Relaxed surfaces of KVSi2O6 (C2/c)

Miller indices refer to the conventional cell with roughly a = 9.8 Å, b = 9.2 Å, c = 5.4 Å, beta = 105.4°. A slab's termination, or an adsorbate's site, needn't be the most stable one. Unless it was free, the lattice is the bulk crystal's, which may come from another functional.

A (110) slab with H2O added as an adsorbate (2 H, 4 K, 25 O, 8 Si and 4 V atoms, net moment 8 μB), relaxed in r2SCAN+U with the first 11 atoms held:
43
Lattice="5.3467 0 0 1.1849 6.5419 0 0 0 27.9877" pbc="T T F"
O 0.78 0.811 6.432
O 1.001 3.689 6.856
V 1.186 5.725 7.097
Si 0.958 2.13 7.37
O 4.889 6.384 7.579
K 3.752 4.171 7.89
O 2.348 1.965 8.25
O 4.994 2.018 8.407
Si 3.663 1.06 8.66
O 1.873 5.761 8.892
O 3.562 0.682 10.207
Si 1.627 5.102 10.334
O 5.56 4.267 10.37
O 2.901 4.071 10.539
K 1.266 1.873 10.67
Si 4.296 4.02 11.424
O 1.603 6.138 11.591
V 3.991 0.611 12.129
O 4.485 2.576 12.081
O 4.279 5.336 12.405
O 2.228 1.209 13.069
O 2.04 3.973 13.428
V 2.521 5.933 13.365
O 4.908 0.388 13.908
Si 2.218 2.516 14.063
K 5.221 4.645 14.793
O 3.613 2.45 14.942
O 0.951 2.266 15.112
Si 4.889 1.42 15.171
O 2.975 5.899 15.289
O 4.65 0.781 16.62
Si 2.834 5.498 16.827
O 1.497 4.542 17.027
O 4.145 4.576 17.246
K 2.715 2.344 17.478
O 1.573 0.139 17.942
Si 5.561 4.4 18.076
V 5.311 0.892 18.462
O 5.575 2.851 18.594
O 5.744 5.633 19.105
O 3.578 1.224 19.838
H 3.561 0.228 19.86
H 3.858 1.556 20.696

A (110) slab with H2O added as an adsorbate (2 H, 4 K, 25 O, 8 Si and 4 V atoms, net moment 8 μB), relaxed in r2SCAN+U with the first 11 atoms held:
43
Lattice="5.3467 0 0 1.1849 6.5419 0 0 0 27.9877" pbc="T T F"
O 0.78 0.811 6.432
O 1.001 3.689 6.856
V 1.186 5.725 7.097
Si 0.958 2.13 7.37
O 4.889 6.384 7.579
K 3.752 4.171 7.89
O 2.348 1.965 8.25
O 4.994 2.018 8.407
Si 3.663 1.06 8.66
O 1.873 5.761 8.892
O 3.562 0.682 10.207
Si 1.628 5.101 10.334
O 5.562 4.266 10.372
O 2.905 4.072 10.538
K 1.268 1.874 10.673
Si 4.297 4.019 11.425
O 1.605 6.137 11.589
V 3.992 0.61 12.129
O 4.486 2.575 12.082
O 4.281 5.334 12.409
O 2.234 1.205 13.074
O 2.042 3.968 13.417
V 2.52 5.931 13.362
O 4.912 0.395 13.902
Si 2.225 2.517 14.06
K 5.226 4.657 14.809
O 3.616 2.448 14.95
O 0.958 2.274 15.11
Si 4.899 1.422 15.171
O 2.934 5.877 15.294
O 4.683 0.78 16.618
Si 2.809 5.493 16.836
O 1.477 4.533 17.088
O 4.121 4.573 17.235
K 2.722 2.338 17.483
O 1.605 0.136 17.954
Si 5.508 4.411 18.108
V 5.339 0.834 18.488
O 5.465 2.867 18.65
O 5.677 5.698 19.093
O 0.468 0.757 20.626
H 6.468 6.483 20.702
H 5.365 1.452 21.116

A (110) slab with NH3 added as an adsorbate (3 H, 4 K, 1 N, 24 O, 8 Si and 4 V atoms, net moment 8 μB), relaxed in r2SCAN+U with the first 11 atoms held:
44
Lattice="5.3467 0 0 1.1849 6.5419 0 0 0 27.9877" pbc="T T F"
O 0.78 0.811 6.432
O 1.001 3.689 6.856
V 1.186 5.725 7.097
Si 0.958 2.13 7.37
O 4.889 6.384 7.579
K 3.752 4.171 7.89
O 2.348 1.965 8.25
O 4.994 2.018 8.407
Si 3.663 1.06 8.66
O 1.873 5.761 8.892
O 3.562 0.682 10.207
Si 1.636 5.123 10.349
O 5.563 4.297 10.401
O 2.919 4.102 10.54
K 1.276 1.907 10.686
Si 4.299 4.026 11.447
O 1.619 6.17 11.59
V 3.989 0.604 12.102
O 4.482 2.571 12.064
O 4.258 5.311 12.484
O 2.296 1.196 13.088
O 1.955 3.973 13.317
V 2.541 5.88 13.412
O 4.995 0.435 13.827
Si 2.255 2.561 13.991
O 3.688 2.599 14.82
Si 4.923 1.525 15.027
O 1.018 2.315 15.094
K 5.34 4.803 15.118
O 2.807 5.667 15.427
O 4.551 0.796 16.402
Si 2.838 5.679 17.037
K 2.744 2.663 17.373
O 4.155 4.869 17.557
O 1.492 4.93 17.666
O 1.7 0.539 17.818
V 5.32 1.114 18.1
O 5.504 2.914 18.259
Si 5.447 4.572 18.553
O 5.444 6.449 19.198
H 5.78 6.359 20.095
N 5.311 4.294 20.275
H 5.154 3.338 20.547
H 4.778 4.916 20.865

A (110) slab with NH3 added as an adsorbate (3 H, 4 K, 1 N, 24 O, 8 Si and 4 V atoms, net moment 8 μB), relaxed in r2SCAN+U with the first 11 atoms held:
44
Lattice="5.3467 0 0 1.1849 6.5419 0 0 0 27.9877" pbc="T T F"
O 0.78 0.811 6.432
O 1.001 3.689 6.856
V 1.186 5.725 7.097
Si 0.958 2.13 7.37
O 4.889 6.384 7.579
K 3.752 4.171 7.89
O 2.348 1.965 8.25
O 4.994 2.018 8.407
Si 3.663 1.06 8.66
O 1.873 5.761 8.892
O 3.562 0.682 10.207
Si 1.632 5.106 10.337
O 5.566 4.271 10.376
O 2.907 4.075 10.541
K 1.262 1.871 10.662
Si 4.301 4.024 11.429
O 1.609 6.143 11.593
V 3.993 0.611 12.127
O 4.486 2.576 12.08
O 4.282 5.338 12.414
O 2.223 1.216 13.053
O 2.026 3.992 13.409
V 2.52 5.942 13.377
O 4.906 0.394 13.908
Si 2.213 2.532 14.03
K 5.212 4.674 14.822
O 3.613 2.469 14.904
O 0.948 2.284 15.083
Si 4.885 1.438 15.162
O 2.948 5.909 15.323
O 4.642 0.822 16.617
Si 2.794 5.498 16.864
O 1.451 4.543 17.028
K 2.6 2.303 17.298
O 4.097 4.561 17.284
O 1.511 0.13 17.992
Si 5.529 4.386 18.101
V 5.189 0.859 18.522
O 5.561 2.84 18.619
O 5.731 5.622 19.112
H 2.679 0.712 19.437
N 3.433 1.265 19.861
H 3.105 2.195 20.098
H 3.676 0.784 20.72

A (110) slab with NH3 added as an adsorbate (3 H, 4 K, 1 N, 24 O, 8 Si and 4 V atoms, net moment 8 μB), relaxed in r2SCAN+U with the first 11 atoms held:
44
Lattice="5.3467 0 0 1.1849 6.5419 0 0 0 27.9877" pbc="T T F"
O 0.78 0.811 6.432
O 1.001 3.689 6.856
V 1.186 5.725 7.097
Si 0.958 2.13 7.37
O 4.889 6.384 7.579
K 3.752 4.171 7.89
O 2.348 1.965 8.25
O 4.994 2.018 8.407
Si 3.663 1.06 8.66
O 1.873 5.761 8.892
O 3.562 0.682 10.207
Si 1.628 5.103 10.334
O 5.562 4.268 10.372
O 2.904 4.074 10.539
K 1.268 1.876 10.672
Si 4.297 4.021 11.425
O 1.605 6.14 11.589
V 3.993 0.613 12.13
O 4.484 2.576 12.08
O 4.281 5.336 12.408
O 2.234 1.207 13.071
O 2.042 3.972 13.417
V 2.52 5.934 13.361
O 4.914 0.396 13.906
Si 2.228 2.52 14.056
K 5.226 4.658 14.81
O 3.622 2.452 14.941
O 0.964 2.276 15.11
Si 4.902 1.423 15.177
O 2.934 5.882 15.294
O 4.684 0.796 16.63
Si 2.806 5.499 16.835
O 1.471 4.548 17.095
O 4.114 4.571 17.235
K 2.711 2.34 17.441
O 1.612 0.139 17.955
Si 5.501 4.431 18.115
V 5.348 0.841 18.521
O 5.47 2.889 18.668
O 5.652 5.724 19.094
H 1.765 0.348 20.391
N 0.859 0.781 20.544
H 0.982 1.669 21.013
H 0.311 0.154 21.12

A (110) slab (4 K, 24 O, 8 Si and 4 V atoms, net moment 8 μB), relaxed in r2SCAN+U with the first 11 atoms held:
40
Lattice="5.3467 0 0 1.1849 6.5419 0 0 0 27.9877" pbc="T T F"
O 0.78 0.811 6.432
O 1.001 3.689 6.856
V 1.186 5.725 7.097
Si 0.958 2.13 7.37
O 4.889 6.384 7.579
K 3.752 4.171 7.89
O 2.348 1.965 8.25
O 4.994 2.018 8.407
Si 3.663 1.06 8.66
O 1.873 5.761 8.892
O 3.562 0.682 10.207
Si 1.628 5.103 10.335
O 5.562 4.268 10.373
O 2.905 4.074 10.539
K 1.27 1.878 10.676
Si 4.297 4.019 11.426
O 1.605 6.14 11.59
V 3.991 0.611 12.127
O 4.485 2.575 12.081
O 4.281 5.334 12.411
O 2.235 1.206 13.08
O 2.032 3.966 13.41
V 2.525 5.929 13.363
O 4.912 0.4 13.9
Si 2.22 2.521 14.064
K 5.245 4.663 14.814
O 3.612 2.465 14.951
O 0.955 2.273 15.117
Si 4.89 1.437 15.156
O 2.953 5.858 15.285
O 4.646 0.779 16.598
Si 2.85 5.479 16.831
O 1.52 4.52 17.085
O 4.166 4.573 17.239
K 2.761 2.366 17.598
O 1.625 0.151 17.916
Si 5.555 4.408 18.119
V 5.329 0.813 18.398
O 5.51 2.849 18.634
O 5.732 5.728 19.057
